Relaxed structures from a DFT study of an adlayer of CH3O on Ru/Si-terminated CsCl-type RuSi(110)

They can include metastable forms and reference structures, such as a clean host or a free molecule. Learned potentials proposed many of the starting structures, and made any amorphous part.

A slab (C4H12O4Ru32Si32), relaxed in rev-vdW-DF2 with the first 32 atoms held:
84
Lattice="10.1525 0 0 -3.3842 9.5719 0 0 0 25" pbc="T T F"
Ru 0.846 1.196 6
Si 3.384 1.196 6
Ru 5.922 1.196 6
Si 8.46 1.196 6
Si 0 3.59 6
Ru 2.538 3.59 6
Si 5.076 3.59 6
Ru 7.614 3.59 6
Ru -0.846 5.982 6
Si 1.692 5.982 6
Ru 4.23 5.982 6
Si 6.768 5.982 6
Si -1.692 8.375 6
Ru 0.846 8.375 6
Si 3.384 8.375 6
Ru 5.922 8.375 6
Si 0 0 8.072
Ru 2.538 0 8.072
Si 5.076 0 8.072
Ru 7.614 0 8.072
Ru -0.846 2.393 8.072
Si 1.692 2.393 8.072
Ru 4.23 2.393 8.072
Si 6.768 2.393 8.072
Si -1.692 4.786 8.072
Ru 0.846 4.786 8.072
Si 3.384 4.786 8.072
Ru 5.922 4.786 8.072
Ru -2.538 7.179 8.072
Si 0 7.179 8.072
Ru 2.538 7.179 8.072
Si 5.076 7.179 8.072
Ru 0.872 1.246 10.03
Ru 5.907 8.344 10.016
Ru 5.909 1.177 10.063
Si -0.008 3.585 10.129
Ru 2.576 3.596 10.123
Ru 7.627 3.596 10.057
Ru -0.86 6.017 10.136
Ru 0.841 8.354 10.137
Si 3.386 1.194 10.217
Si 8.511 1.175 10.163
Si 5.094 3.583 10.163
Si 1.695 5.986 10.176
Ru 4.238 5.968 10.198
Si 6.776 5.994 10.229
Si -1.749 8.415 10.163
Si 3.395 8.374 10.156
Ru 2.387 0.033 12.108
Ru 7.665 0.005 12.063
Ru -0.839 2.41 12.109
Ru 4.364 2.355 12.127
Ru 0.783 4.702 12.115
Ru 6.03 4.678 12.124
Ru 7.524 7.327 12.138
Si 5.031 0.037 12.234
Si 1.641 2.304 12.248
Si 6.838 2.327 12.171
Si 3.17 4.86 12.175
Si 0.194 7.035 12.248
Ru 2.557 7.289 12.169
Si 8.436 4.815 12.279
Si 5.18 7.239 12.425
Si 10.061 0.09 12.897
O 4.041 4.157 13.528
O -0.795 7.717 13.529
O 4.173 6.945 13.859
O -3.306 9.543 14.582
H 4.088 8.825 14.798
H 2.538 3.768 14.922
C 3.594 4.082 14.897
C -0.57 7.572 14.947
C 4.19 7.755 15.046
H 9.148 1.658 15.204
H -0.613 6.504 15.212
H 0.419 7.986 15.198
H 4.224 3.337 15.401
H 3.707 5.067 15.367
H -1.369 8.133 15.448
C -0.113 1.063 15.473
H 0.761 1.739 15.462
H 5.139 7.6 15.582
H 3.339 7.446 15.672
H 9.913 0.659 16.49

A slab (C5H15O5Ru32Si32), relaxed in rev-vdW-DF2 with the first 32 atoms held:
89
Lattice="10.1525 0 0 -3.3842 9.5719 0 0 0 25" pbc="T T F"
Ru 0.846 1.196 6
Si 3.384 1.196 6
Ru 5.922 1.196 6
Si 8.46 1.196 6
Si 0 3.59 6
Ru 2.538 3.59 6
Si 5.076 3.59 6
Ru 7.614 3.59 6
Ru -0.846 5.982 6
Si 1.692 5.982 6
Ru 4.23 5.982 6
Si 6.768 5.982 6
Si -1.692 8.375 6
Ru 0.846 8.375 6
Si 3.384 8.375 6
Ru 5.922 8.375 6
Si 0 0 8.072
Ru 2.538 0 8.072
Si 5.076 0 8.072
Ru 7.614 0 8.072
Ru -0.846 2.393 8.072
Si 1.692 2.393 8.072
Ru 4.23 2.393 8.072
Si 6.768 2.393 8.072
Si -1.692 4.786 8.072
Ru 0.846 4.786 8.072
Si 3.384 4.786 8.072
Ru 5.922 4.786 8.072
Ru -2.538 7.179 8.072
Si 0 7.179 8.072
Ru 2.538 7.179 8.072
Si 5.076 7.179 8.072
Ru 0.873 1.247 10.025
Ru 5.898 1.155 10.016
Ru 7.652 3.621 10.02
Ru 5.899 8.356 10.019
Si -0.007 3.581 10.121
Ru 2.589 3.606 10.115
Ru -0.854 6.031 10.139
Ru 0.835 8.351 10.133
Si 3.387 1.199 10.208
Si 8.466 1.201 10.19
Si 5.138 3.558 10.174
Si 1.685 5.99 10.177
Ru 4.239 5.978 10.211
Si 6.778 5.991 10.223
Si -1.744 8.416 10.163
Si 3.389 8.381 10.157
Ru 2.397 0.043 12.106
Ru 7.611 0.033 12.083
Ru 4.399 2.349 12.113
Ru -0.836 2.398 12.105
Ru 0.779 4.688 12.108
Ru 6.045 4.652 12.118
Ru 7.515 7.331 12.128
Si 5.058 0.067 12.22
Si 1.671 2.32 12.243
Si 3.161 4.861 12.164
Si 0.178 7.029 12.24
Ru 2.537 7.291 12.163
Si 8.419 4.746 12.262
Si 5.172 7.214 12.375
Si 10.065 0.07 12.845
Si 6.883 2.354 12.868
O 4.069 4.171 13.497
O -0.804 7.709 13.527
O 4.158 6.958 13.813
O -3.291 9.512 14.528
O 6.744 2.324 14.562
H 4.055 8.839 14.757
H 2.566 3.821 14.902
C 3.638 4.072 14.873
C -0.57 7.558 14.942
C 4.191 7.772 14.999
H 0.128 1.966 15.067
H 6.668 4.303 15.245
H -0.599 6.488 15.202
H 0.416 7.982 15.191
H 4.23 3.271 15.335
H 8.287 3.552 15.277
C 7.21 3.357 15.424
H 3.816 5.034 15.374
C -0.168 0.978 15.465
H 5.157 7.636 15.51
H -1.373 8.106 15.451
H 3.362 7.445 15.646
H 8.91 1.014 15.715
H 0.411 0.771 16.379
H 7.04 3.034 16.463

A slab (C5H15O5Ru32Si32), relaxed in rev-vdW-DF2 with the first 32 atoms held:
89
Lattice="10.1525 0 0 -3.3842 9.5719 0 0 0 25" pbc="T T F"
Ru 0.846 1.196 6
Si 3.384 1.196 6
Ru 5.922 1.196 6
Si 8.46 1.196 6
Si 0 3.59 6
Ru 2.538 3.59 6
Si 5.076 3.59 6
Ru 7.614 3.59 6
Ru -0.846 5.982 6
Si 1.692 5.982 6
Ru 4.23 5.982 6
Si 6.768 5.982 6
Si -1.692 8.375 6
Ru 0.846 8.375 6
Si 3.384 8.375 6
Ru 5.922 8.375 6
Si 0 0 8.072
Ru 2.538 0 8.072
Si 5.076 0 8.072
Ru 7.614 0 8.072
Ru -0.846 2.393 8.072
Si 1.692 2.393 8.072
Ru 4.23 2.393 8.072
Si 6.768 2.393 8.072
Si -1.692 4.786 8.072
Ru 0.846 4.786 8.072
Si 3.384 4.786 8.072
Ru 5.922 4.786 8.072
Ru -2.538 7.179 8.072
Si 0 7.179 8.072
Ru 2.538 7.179 8.072
Si 5.076 7.179 8.072
Ru 0.816 1.189 10.019
Ru 5.893 1.172 10.016
Ru 7.66 3.639 10.022
Si 0.026 3.553 10.145
Ru 2.586 3.618 10.062
Ru -0.835 6.025 10.12
Ru 4.226 5.976 10.128
Ru 5.912 8.345 10.063
Si 8.424 1.236 10.159
Si 5.129 3.555 10.161
Si 1.707 5.98 10.18
Si 6.77 5.991 10.213
Si -1.7 8.403 10.168
Ru 0.832 8.388 10.232
Si 3.385 8.375 10.158
Si 3.36 1.249 10.252
Ru 7.612 0.035 12.054
Ru 2.382 0.133 12.118
Ru 4.402 2.381 12.147
Ru 9.302 2.401 12.124
Ru 0.808 4.645 12.114
Ru 6.009 4.665 12.102
Ru 7.559 7.301 12.124
Si 10.094 0.087 12.191
Si 8.394 4.716 12.22
Si 0.158 6.97 12.173
Si 5.142 7.147 12.215
Ru 2.647 7.197 12.159
Si 3.181 4.85 12.268
Si 5.081 0.11 12.378
Si 6.868 2.317 12.869
Si 1.616 2.354 12.929
O -0.798 7.513 13.538
O 4.222 4.273 13.564
O 1.761 8.633 13.816
O 1.707 2.413 14.619
O 6.692 2.426 14.553
H -0.633 5.885 14.844
H 3.556 9.176 14.768
C -0.706 6.984 14.877
C 4.115 4.6 14.968
C 2.513 8.913 15.008
H 2.102 0.406 15.086
H 8.689 2.131 15.139
H 4.243 5.688 15.086
H 3.482 1.527 15.286
H 3.129 4.284 15.336
C 2.387 1.43 15.394
C 7.773 2.666 15.45
H -1.62 7.287 15.408
H 0.183 7.404 15.367
H 5.434 0.181 15.55
H 8.01 3.744 15.496
H 4.922 4.056 15.477
H 2.501 8.004 15.628
H 2.111 1.576 16.45
H 7.47 2.323 16.452

A slab (C5H15O5Ru32Si32), relaxed in rev-vdW-DF2 with the first 32 atoms held:
89
Lattice="10.1525 0 0 -3.3842 9.5719 0 0 0 25" pbc="T T F"
Ru 0.846 1.196 6
Si 3.384 1.196 6
Ru 5.922 1.196 6
Si 8.46 1.196 6
Si 0 3.59 6
Ru 2.538 3.59 6
Si 5.076 3.59 6
Ru 7.614 3.59 6
Ru -0.846 5.982 6
Si 1.692 5.982 6
Ru 4.23 5.982 6
Si 6.768 5.982 6
Si -1.692 8.375 6
Ru 0.846 8.375 6
Si 3.384 8.375 6
Ru 5.922 8.375 6
Si 0 0 8.072
Ru 2.538 0 8.072
Si 5.076 0 8.072
Ru 7.614 0 8.072
Ru -0.846 2.393 8.072
Si 1.692 2.393 8.072
Ru 4.23 2.393 8.072
Si 6.768 2.393 8.072
Si -1.692 4.786 8.072
Ru 0.846 4.786 8.072
Si 3.384 4.786 8.072
Ru 5.922 4.786 8.072
Ru -2.538 7.179 8.072
Si 0 7.179 8.072
Ru 2.538 7.179 8.072
Si 5.076 7.179 8.072
Ru 0.868 1.236 10.012
Ru 5.907 1.174 10.007
Ru 7.662 3.629 10.03
Ru 5.882 8.343 10.025
Si 0.001 3.577 10.122
Ru 2.591 3.593 10.142
Ru -0.842 6.034 10.111
Ru 4.203 5.967 10.135
Si 3.389 1.206 10.229
Si 8.463 1.203 10.19
Si 5.135 3.555 10.164
Si 1.7 5.98 10.177
Si 6.771 5.988 10.204
Si -1.743 8.421 10.173
Ru 0.829 8.387 10.216
Si 3.382 8.386 10.157
Ru 7.588 0.049 12.082
Ru 2.361 0.072 12.128
Ru 4.413 2.346 12.132
Ru -0.799 2.374 12.104
Ru 0.784 4.69 12.109
Ru 6.018 4.669 12.098
Ru 7.514 7.322 12.107
Si 8.411 4.701 12.247
Si 3.198 4.916 12.236
Si 0.138 6.982 12.167
Ru 2.64 7.227 12.166
Si 5.139 7.208 12.222
Si 1.711 2.353 12.256
Si 5.037 0.09 12.393
Si 10.013 0.008 12.849
Si 6.92 2.402 12.868
O 4.144 4.209 13.537
O -0.824 7.627 13.483
O 1.766 8.618 13.827
O 6.715 9.407 14.531
O 6.79 2.441 14.566
H 3.553 9.216 14.77
C 3.832 4.33 14.94
H -0.771 6.146 14.948
C -0.796 7.245 14.877
C 2.514 8.939 15.014
H 0.154 1.85 15.082
H 2.784 4.031 15.106
H 8.46 3.533 15.207
H 6.913 4.424 15.228
H 3.979 5.376 15.255
H -1.714 7.646 15.326
H 0.096 7.676 15.348
C 7.376 3.435 15.397
H 5.416 0.21 15.533
C -0.199 0.882 15.484
H 4.512 3.659 15.479
H 2.519 8.043 15.654
H 8.896 0.992 15.775
H 0.397 0.625 16.374
H 7.22 3.137 16.447

A slab (C5H15O5Ru32Si32), relaxed in rev-vdW-DF2 with the first 32 atoms held:
89
Lattice="10.1525 0 0 -3.3842 9.5719 0 0 0 25" pbc="T T F"
Ru 0.846 1.196 6
Si 3.384 1.196 6
Ru 5.922 1.196 6
Si 8.46 1.196 6
Si 0 3.59 6
Ru 2.538 3.59 6
Si 5.076 3.59 6
Ru 7.614 3.59 6
Ru -0.846 5.982 6
Si 1.692 5.982 6
Ru 4.23 5.982 6
Si 6.768 5.982 6
Si -1.692 8.375 6
Ru 0.846 8.375 6
Si 3.384 8.375 6
Ru 5.922 8.375 6
Si 0 0 8.072
Ru 2.538 0 8.072
Si 5.076 0 8.072
Ru 7.614 0 8.072
Ru -0.846 2.393 8.072
Si 1.692 2.393 8.072
Ru 4.23 2.393 8.072
Si 6.768 2.393 8.072
Si -1.692 4.786 8.072
Ru 0.846 4.786 8.072
Si 3.384 4.786 8.072
Ru 5.922 4.786 8.072
Ru -2.538 7.179 8.072
Si 0 7.179 8.072
Ru 2.538 7.179 8.072
Si 5.076 7.179 8.072
Ru 5.896 1.16 10.012
Ru 7.643 3.628 10.02
Ru 0.853 1.2 10.062
Si 8.422 1.227 10.147
Si -0.004 3.59 10.145
Ru -0.828 6 10.144
Si -1.704 8.382 10.138
Ru 0.834 8.354 10.139
Si 3.38 8.382 10.144
Ru 5.915 8.371 10.068
Si 3.391 1.184 10.206
Ru 2.546 3.582 10.194
Si 5.133 3.551 10.166
Si 1.67 5.997 10.19
Ru 4.24 5.978 10.19
Si 6.781 5.981 10.209
Ru 2.42 0.017 12.123
Ru 7.581 0.054 12.065
Ru 4.404 2.337 12.113
Ru 9.275 2.396 12.068
Ru 6.022 4.644 12.119
Si 3.184 4.934 12.131
Ru 7.554 7.285 12.125
Si 5.052 0.069 12.221
Si 10.066 0.054 12.183
Ru 0.729 4.733 12.176
Si 8.381 4.767 12.227
Ru 2.544 7.308 12.169
Si 1.771 2.288 12.32
Si 0.178 7.049 12.297
Si 5.194 7.16 12.323
Si 6.873 2.352 12.883
O 4.115 4.299 13.473
O -0.787 7.741 13.606
O 1.569 3.227 13.804
O 4.228 7.074 13.802
O 6.743 2.261 14.577
H -0.123 2.367 14.707
H 4.173 8.977 14.711
C 3.896 4.459 14.893
C 4.418 7.926 14.942
C 0.888 2.729 14.961
C -0.508 7.568 15.004
H 7.274 4.23 15.072
H 2.964 5.014 15.07
H 0.489 7.977 15.235
H 3.835 3.457 15.337
H 4.747 5.013 15.309
H -0.539 6.494 15.255
H 5.468 7.864 15.276
H 1.467 1.896 15.397
C 7.193 3.221 15.518
H -1.282 8.112 15.564
H 0.81 3.552 15.688
H 3.75 7.568 15.74
H 8.182 2.938 15.919
H 6.478 3.258 16.356

A slab (C6H18O6Ru32Si32), relaxed in rev-vdW-DF2 with the first 32 atoms held:
94
Lattice="10.1525 0 0 -3.3842 9.5719 0 0 0 25" pbc="T T F"
Ru 0.846 1.196 6
Si 3.384 1.196 6
Ru 5.922 1.196 6
Si 8.46 1.196 6
Si 0 3.59 6
Ru 2.538 3.59 6
Si 5.076 3.59 6
Ru 7.614 3.59 6
Ru -0.846 5.982 6
Si 1.692 5.982 6
Ru 4.23 5.982 6
Si 6.768 5.982 6
Si -1.692 8.375 6
Ru 0.846 8.375 6
Si 3.384 8.375 6
Ru 5.922 8.375 6
Si 0 0 8.072
Ru 2.538 0 8.072
Si 5.076 0 8.072
Ru 7.614 0 8.072
Ru -0.846 2.393 8.072
Si 1.692 2.393 8.072
Ru 4.23 2.393 8.072
Si 6.768 2.393 8.072
Si -1.692 4.786 8.072
Ru 0.846 4.786 8.072
Si 3.384 4.786 8.072
Ru 5.922 4.786 8.072
Ru -2.538 7.179 8.072
Si 0 7.179 8.072
Ru 2.538 7.179 8.072
Si 5.076 7.179 8.072
Ru 0.843 1.212 9.982
Ru 5.907 1.179 10.004
Ru 7.676 3.641 10.026
Ru 5.884 8.338 10.02
Si 0.03 3.549 10.142
Ru 2.599 3.624 10.065
Ru -0.818 6.04 10.098
Ru 4.219 5.973 10.13
Si 8.469 1.208 10.194
Si 5.134 3.565 10.161
Si 1.711 5.976 10.177
Si 6.776 5.996 10.202
Si -1.735 8.434 10.176
Ru 0.821 8.41 10.249
Si 3.386 8.383 10.155
Si 3.357 1.25 10.256
Ru 7.593 0.038 12.074
Ru 2.327 0.152 12.125
Ru -0.789 2.359 12.137
Ru 4.42 2.376 12.136
Ru 0.805 4.648 12.107
Ru 6.027 4.678 12.094
Ru 2.642 7.202 12.143
Ru 7.543 7.331 12.095
Si 8.416 4.695 12.229
Si 3.202 4.856 12.246
Si 0.151 6.955 12.166
Si 5.157 7.213 12.195
Si 5.014 0.09 12.351
Si 6.925 2.389 12.837
Si 10.038 0.057 12.897
Si 1.644 2.359 12.928
O -0.818 7.568 13.487
O 4.236 4.341 13.572
O 1.727 8.61 13.782
O 6.741 2.433 14.53
O 1.852 2.508 14.604
O 6.734 9.315 14.558
H 3.523 9.127 14.736
C 4.073 4.768 14.944
H -0.784 6.004 14.873
C -0.796 7.105 14.855
H 4.32 5.839 15.015
C 2.472 8.898 14.975
H 3.774 1.822 15.082
H 2.472 0.597 15.205
H 8.531 3.289 15.209
H 7.112 4.374 15.221
H 3.034 4.589 15.257
H -1.706 7.495 15.329
H 0.103 7.497 15.349
H 8.505 0.765 15.422
C 2.717 1.663 15.362
C 7.442 3.332 15.384
H 5.412 0.189 15.496
C 9.565 0.535 15.608
H 4.765 4.173 15.553
H 2.436 8.002 15.614
H -0.038 1.484 15.712
H 2.585 1.91 16.427
H 7.231 3.045 16.427
H 6.266 9.53 16.543

A slab (C6H18O6Ru32Si32), relaxed in rev-vdW-DF2 with the first 32 atoms held:
94
Lattice="10.1525 0 0 -3.3842 9.5719 0 0 0 25" pbc="T T F"
Ru 0.846 1.196 6
Si 3.384 1.196 6
Ru 5.922 1.196 6
Si 8.46 1.196 6
Si 0 3.59 6
Ru 2.538 3.59 6
Si 5.076 3.59 6
Ru 7.614 3.59 6
Ru -0.846 5.982 6
Si 1.692 5.982 6
Ru 4.23 5.982 6
Si 6.768 5.982 6
Si -1.692 8.375 6
Ru 0.846 8.375 6
Si 3.384 8.375 6
Ru 5.922 8.375 6
Si 0 0 8.072
Ru 2.538 0 8.072
Si 5.076 0 8.072
Ru 7.614 0 8.072
Ru -0.846 2.393 8.072
Si 1.692 2.393 8.072
Ru 4.23 2.393 8.072
Si 6.768 2.393 8.072
Si -1.692 4.786 8.072
Ru 0.846 4.786 8.072
Si 3.384 4.786 8.072
Ru 5.922 4.786 8.072
Ru -2.538 7.179 8.072
Si 0 7.179 8.072
Ru 2.538 7.179 8.072
Si 5.076 7.179 8.072
Ru 0.888 1.245 10.022
Ru 5.921 1.19 9.982
Ru 7.662 3.628 10.02
Ru 5.886 8.361 10.02
Si -0.004 3.58 10.116
Ru 2.604 3.604 10.118
Ru -0.861 6.03 10.142
Ru 0.814 8.343 10.057
Si 3.423 1.163 10.231
Si 8.454 1.195 10.2
Si 5.136 3.554 10.172
Si 1.675 5.997 10.172
Ru 4.234 5.989 10.219
Si 6.775 5.986 10.215
Si -1.738 8.411 10.16
Si 3.352 8.412 10.175
Ru 2.404 0.019 12.12
Ru 7.549 0.065 12.113
Ru 4.418 2.298 12.109
Ru -0.801 2.381 12.094
Ru 6.038 4.641 12.106
Ru 0.782 4.696 12.093
Ru 2.492 7.321 12.14
Ru 7.497 7.329 12.114
Si 1.724 2.338 12.213
Si 8.417 4.723 12.234
Si 3.157 4.884 12.163
Si 0.148 7.059 12.257
Si 5.154 7.201 12.344
Si 10.03 0.042 12.79
Si 5.004 0.037 12.85
Si 6.913 2.381 12.884
O 4.082 4.205 13.486
O -0.9 7.587 13.567
O 4.172 7.002 13.794
O 1.549 9.356 14.523
O -3.27 9.516 14.469
O 6.84 2.423 14.583
H 4.197 8.853 14.801
H 2.656 3.791 14.949
C 3.678 4.195 14.872
H 3.453 1.175 15.038
H 0.144 1.981 14.973
H -0.984 6.125 15.045
C -0.796 7.207 14.956
C 4.298 7.775 15.002
H 6.822 4.432 15.176
H 8.415 3.628 15.253
H 3.709 5.217 15.268
H 0.213 7.449 15.319
C -0.103 0.994 15.406
H 4.385 3.549 15.405
C 7.33 3.476 15.4
C 4.317 0.643 15.475
H 5.28 7.575 15.459
H -1.563 7.779 15.495
H 8.993 1.014 15.727
H 3.481 7.476 15.673
H 5.048 1.38 15.842
H 3.963 0.029 16.319
H 0.54 0.812 16.282
H 7.146 3.206 16.452

A slab (C6H18O6Ru32Si32), relaxed in rev-vdW-DF2 with the first 32 atoms held:
94
Lattice="10.1525 0 0 -3.3842 9.5719 0 0 0 25" pbc="T T F"
Ru 0.846 1.196 6
Si 3.384 1.196 6
Ru 5.922 1.196 6
Si 8.46 1.196 6
Si 0 3.59 6
Ru 2.538 3.59 6
Si 5.076 3.59 6
Ru 7.614 3.59 6
Ru -0.846 5.982 6
Si 1.692 5.982 6
Ru 4.23 5.982 6
Si 6.768 5.982 6
Si -1.692 8.375 6
Ru 0.846 8.375 6
Si 3.384 8.375 6
Ru 5.922 8.375 6
Si 0 0 8.072
Ru 2.538 0 8.072
Si 5.076 0 8.072
Ru 7.614 0 8.072
Ru -0.846 2.393 8.072
Si 1.692 2.393 8.072
Ru 4.23 2.393 8.072
Si 6.768 2.393 8.072
Si -1.692 4.786 8.072
Ru 0.846 4.786 8.072
Si 3.384 4.786 8.072
Ru 5.922 4.786 8.072
Ru -2.538 7.179 8.072
Si 0 7.179 8.072
Ru 2.538 7.179 8.072
Si 5.076 7.179 8.072
Ru 5.914 1.191 9.976
Ru 7.649 3.629 10.028
Ru 0.857 1.182 10.058
Si 0.003 3.589 10.136
Ru -0.834 5.994 10.135
Ru 0.81 8.341 10.071
Si -1.701 8.382 10.129
Ru 5.882 8.362 10.097
Si 3.434 1.145 10.231
Si 8.417 1.23 10.156
Si 5.129 3.548 10.172
Ru 2.564 3.556 10.221
Si 1.665 6.005 10.184
Ru 4.228 5.973 10.192
Si 6.788 5.972 10.198
Si 3.339 8.421 10.153
Ru 7.493 0.128 12.081
Ru 4.449 2.26 12.124
Ru -0.821 2.395 12.061
Ru 6.015 4.633 12.118
Si 3.181 4.962 12.136
Ru 7.566 7.293 12.115
Ru 2.516 7.357 12.138
Ru -0.959 9.565 12.135
Si 10.018 0.039 12.16
Ru 0.732 4.745 12.155
Si 8.382 4.77 12.198
Si 1.85 2.288 12.302
Si 0.184 7.081 12.294
Si 5.233 7.09 12.258
Si 5.009 0.02 12.875
Si 6.942 2.41 12.9
O 4.089 4.392 13.51
O -0.873 7.624 13.612
O 4.273 7.213 13.709
O 1.579 3.221 13.777
O 7.067 2.374 14.597
O 1.575 9.379 14.562
H -0.165 2.461 14.686
H 4.338 9.09 14.672
H 4.217 1.727 14.942
C 0.884 2.711 14.924
H 7.015 4.44 14.945
C 3.791 4.688 14.89
C 4.569 8.028 14.858
H 2.889 5.314 14.96
H -0.837 6.116 15.046
C -0.75 7.214 14.986
H 5.637 7.921 15.112
H 1.393 1.802 15.291
H 4.647 5.219 15.325
H 3.626 3.739 15.419
H 0.226 7.542 15.372
C 4.503 0.798 15.47
C 7.126 3.478 15.481
H -1.571 7.689 15.544
H 0.905 3.49 15.701
H 3.938 7.674 15.687
H 3.62 0.422 16.017
H 8.095 3.482 16.011
H 5.303 1.036 16.189
H 6.321 3.394 16.231

A slab (C6H18O6Ru32Si32), relaxed in rev-vdW-DF2 with the first 32 atoms held:
94
Lattice="10.1525 0 0 -3.3842 9.5719 0 0 0 25" pbc="T T F"
Ru 0.846 1.196 6
Si 3.384 1.196 6
Ru 5.922 1.196 6
Si 8.46 1.196 6
Si 0 3.59 6
Ru 2.538 3.59 6
Si 5.076 3.59 6
Ru 7.614 3.59 6
Ru -0.846 5.982 6
Si 1.692 5.982 6
Ru 4.23 5.982 6
Si 6.768 5.982 6
Si -1.692 8.375 6
Ru 0.846 8.375 6
Si 3.384 8.375 6
Ru 5.922 8.375 6
Si 0 0 8.072
Ru 2.538 0 8.072
Si 5.076 0 8.072
Ru 7.614 0 8.072
Ru -0.846 2.393 8.072
Si 1.692 2.393 8.072
Ru 4.23 2.393 8.072
Si 6.768 2.393 8.072
Si -1.692 4.786 8.072
Ru 0.846 4.786 8.072
Si 3.384 4.786 8.072
Ru 5.922 4.786 8.072
Ru -2.538 7.179 8.072
Si 0 7.179 8.072
Ru 2.538 7.179 8.072
Si 5.076 7.179 8.072
Ru 0.86 1.218 10.002
Ru 5.91 1.174 9.999
Ru 7.661 3.631 10.024
Ru 5.88 8.335 10.026
Si 0.004 3.577 10.139
Ru -0.821 6.01 10.121
Ru 4.199 5.957 10.121
Si 3.377 8.386 10.138
Si 3.384 1.196 10.222
Si 8.461 1.199 10.168
Si 5.128 3.548 10.158
Ru 2.56 3.582 10.221
Si 1.689 5.983 10.191
Si 6.772 5.983 10.19
Si -1.745 8.414 10.17
Ru 0.819 8.388 10.218
Ru 7.575 0.039 12.063
Ru 2.354 0.072 12.136
Ru -0.812 2.346 12.075
Ru 4.415 2.321 12.123
Ru 6.017 4.66 12.087
Ru 7.515 7.304 12.102
Ru 0.73 4.727 12.156
Si 8.391 4.725 12.219
Si 3.255 4.97 12.193
Si 0.106 7.002 12.182
Ru 2.64 7.238 12.16
Si 5.134 7.214 12.193
Si 5.022 0.076 12.383
Si 1.743 2.319 12.373
Si 6.884 2.379 12.823
Si 6.617 9.555 12.831
O 4.233 4.344 13.511
O -0.802 7.598 13.554
O 1.673 3.35 13.81
O 1.755 8.615 13.824
O 9.909 0.032 14.532
O 6.679 2.401 14.512
H 3.48 9.291 14.815
H 0.214 2.345 14.94
C 4.209 4.783 14.881
H 4.35 5.876 14.916
C -0.566 7.162 14.91
H 6.515 7.546 14.928
H 0.411 6.66 14.979
C 2.454 8.952 15.03
C 1.111 2.963 15.072
H 8.196 3.704 15.139
H -1.363 6.461 15.202
H 3.246 4.515 15.336
H 5.035 4.269 15.389
C 6.392 8.52 15.437
C 7.635 2.811 15.474
H 5.301 0.19 15.55
H 1.863 2.383 15.634
H 0.856 3.88 15.627
H -0.579 8.049 15.559
H 8.357 2 15.676
H 2.487 8.049 15.659
H 5.395 8.545 15.911
H -2.997 8.61 16.227
H 7.105 3.057 16.409

A slab (C8H24O8Ru32Si32), relaxed in rev-vdW-DF2 with the first 32 atoms held:
104
Lattice="10.1525 0 0 -3.3842 9.5719 0 0 0 25" pbc="T T F"
Ru 0.846 1.196 6
Si 3.384 1.196 6
Ru 5.922 1.196 6
Si 8.46 1.196 6
Si 0 3.59 6
Ru 2.538 3.59 6
Si 5.076 3.59 6
Ru 7.614 3.59 6
Ru -0.846 5.982 6
Si 1.692 5.982 6
Ru 4.23 5.982 6
Si 6.768 5.982 6
Si -1.692 8.375 6
Ru 0.846 8.375 6
Si 3.384 8.375 6
Ru 5.922 8.375 6
Si 0 0 8.072
Ru 2.538 0 8.072
Si 5.076 0 8.072
Ru 7.614 0 8.072
Ru -0.846 2.393 8.072
Si 1.692 2.393 8.072
Ru 4.23 2.393 8.072
Si 6.768 2.393 8.072
Si -1.692 4.786 8.072
Ru 0.846 4.786 8.072
Si 3.384 4.786 8.072
Ru 5.922 4.786 8.072
Ru -2.538 7.179 8.072
Si 0 7.179 8.072
Ru 2.538 7.179 8.072
Si 5.076 7.179 8.072
Ru 0.834 1.198 9.986
Ru 7.57 3.517 10.039
Ru 2.525 3.585 9.981
Ru 4.232 5.959 9.992
Ru 5.905 8.371 9.98
Ru 5.838 1.101 10.106
Si 8.481 1.159 10.207
Si 3.3 1.259 10.177
Si 0.023 3.552 10.165
Si 5.059 3.603 10.162
Ru -0.912 5.892 10.231
Si 1.786 5.913 10.202
Si 6.711 6.012 10.204
Ru 0.786 8.282 10.186
Si 3.427 8.332 10.151
Si -1.757 8.398 10.153
Ru 2.356 0.09 12.093
Ru -0.82 2.381 12.089
Ru 4.173 2.507 12.115
Ru 0.971 4.625 12.115
Ru 5.91 4.772 12.129
Si 0.284 6.953 12.14
Ru 2.727 7.114 12.106
Ru 7.478 7.316 12.092
Ru 4.29 9.463 12.085
Si 4.811 0.206 12.158
Si 8.344 4.807 12.32
Si 6.819 2.37 12.498
Si 10.015 0.019 12.878
Si 1.711 2.322 12.869
Si 3.405 4.848 12.905
Si 5.16 7.115 12.889
O -0.653 7.729 13.412
O 2.322 9.031 13.474
O -0.873 4.94 13.792
O 6.93 2.188 14.193
O 1.416 2.561 14.518
O -3.24 9.46 14.543
O 3.528 4.694 14.59
O 4.937 7.269 14.566
C -0.613 7.561 14.848
H 6.132 3.983 14.927
C 2.167 9.242 14.897
H 5.049 2.59 15.019
H 8.688 3.324 14.986
H 4.675 0.309 15.083
C 6.102 2.897 15.112
C -1.096 4.351 15.082
H 1.613 5.34 15.096
H 6.668 6.213 15.052
H 0.214 6.898 15.129
H -1.57 7.142 15.176
H 6.454 0.161 15.273
H -0.486 8.551 15.3
H 2.039 8.264 15.374
H 2.232 0.909 15.489
H 9.342 1.499 15.465
C 2.641 5.326 15.495
C 5.79 6.679 15.531
C 9.475 0.413 15.575
C 2.132 2.001 15.603
H -0.14 4.34 15.62
H 8.321 4.953 15.641
H 5.102 9.499 15.569
H 3.131 2.461 15.685
H 2.968 6.363 15.687
H 6.463 2.684 16.132
H 5.245 5.895 16.084
H 6.14 7.447 16.239
H 2.642 4.765 16.443
H 9.968 0.213 16.54
H 1.571 2.203 16.53
